Relaxed crystal structures

Li4(PO4)F (P21), relaxed in r2SCAN:
{"group": "P2_1", "cell": {"a": 5.24, "b": 4.82, "c": 8.062, "beta": 109.01}, "sites": [["P", "2a", 0.725, 0, 0.7982], ["Li", "2a", 0.3268, 0.9914, -0.0009], ["Li", "2a", 0.9397, 0.9932, 0.1932], ["Li", "2a", 0.5375, 0.9919, 0.4032], ["Li", "2a", 0.1296, 1.0001, 0.6038], ["O", "2a", 0.7215, 0.3203, 0.7964], ["O", "2a", 0.332, 0.3956, 0.0358], ["O", "2a", 0.9951, 0.3965, 0.2004], ["O", "2a", 0.4967, 0.3929, 0.3678], ["F", "2a", 0.1255, 0.3903, 0.6035]]}

BeHPO4·H2O (Cc), relaxed in r2SCAN:
{"group": "Cc", "cell": {"a": 6.754, "b": 6.41, "c": 9.003, "beta": 106.08}, "sites": [["P", "4a", 0, -0.0495, 0], ["Be", "4a", 0.244, 0.1306, -0.187], ["O", "4a", 0.1698, -0.0456, -0.0845], ["O", "4a", -0.2012, -0.1424, -0.1009], ["O", "4a", 0.0754, -0.1648, 0.1509], ["O", "4a", -0.0443, 0.1842, 0.0362], ["O", "4a", 0.4537, 0.0503, -0.2264], ["H", "4a", -0.1639, 0.2637, -0.0288], ["H", "4a", 0.5792, -0.023, -0.1667], ["H", "4a", 0.4917, 0.1402, -0.3013]]}

Li4(PO4)F (I-4), relaxed in r2SCAN:
{"group": "I-4", "cell": {"a": 6.663, "c": 4.332}, "sites": [["P", "2a", 0, 0, 0], ["Li", "8g", 0.3993, 0.2041, -0.0043], ["O", "8g", 0.1715, 0.0817, 0.2052], ["F", "2c", 0, 0.5, 0.25]]}

Li4(PO4)F (P-1), relaxed in r2SCAN:
{"group": "P-1", "cell": {"a": 5.279, "b": 4.87, "c": 8.072, "alpha": 90.11, "beta": 108.98, "gamma": 89.59}, "sites": [["P", "2i", 0.7242, 0.3122, 0.7979], ["Li", "2i", 0.3249, 0.2008, 0.0002], ["Li", "2i", 0.9477, 0.1964, 0.1955], ["Li", "2i", 0.5393, 0.1949, 0.4003], ["Li", "2i", 0.1339, 0.3134, 0.6085], ["O", "2i", 0.7229, 0.6295, 0.7969], ["O", "2i", 0.3298, 0.7908, 0.036], ["O", "2i", 1.0001, 0.7937, 0.2038], ["O", "2i", 0.4984, 0.7932, 0.3661], ["F", "2i", 0.131, 0.7065, 0.6073]]}

Li4(PO4)F (Cc), relaxed in r2SCAN:
{"group": "Cc", "cell": {"a": 10.072, "b": 5.25, "c": 7.791, "beta": 111}, "sites": [["P", "4a", 0, 0.174, 0], ["Li", "4a", 0.0867, 0.6732, 0.1988], ["Li", "4a", 0.195, 0.1638, 0.4013], ["Li", "4a", 0.2954, 0.6522, 0.6092], ["Li", "4a", 0.3984, 0.1756, 0.8016], ["O", "4a", 0.1305, 0.1738, -0.0608], ["O", "4a", -0.0466, -0.1028, 0.0164], ["O", "4a", 0.0416, 0.3101, 0.1878], ["O", "4a", -0.1236, 0.3186, -0.1457], ["F", "4a", 0.2418, 0.6805, 0.1282]]}
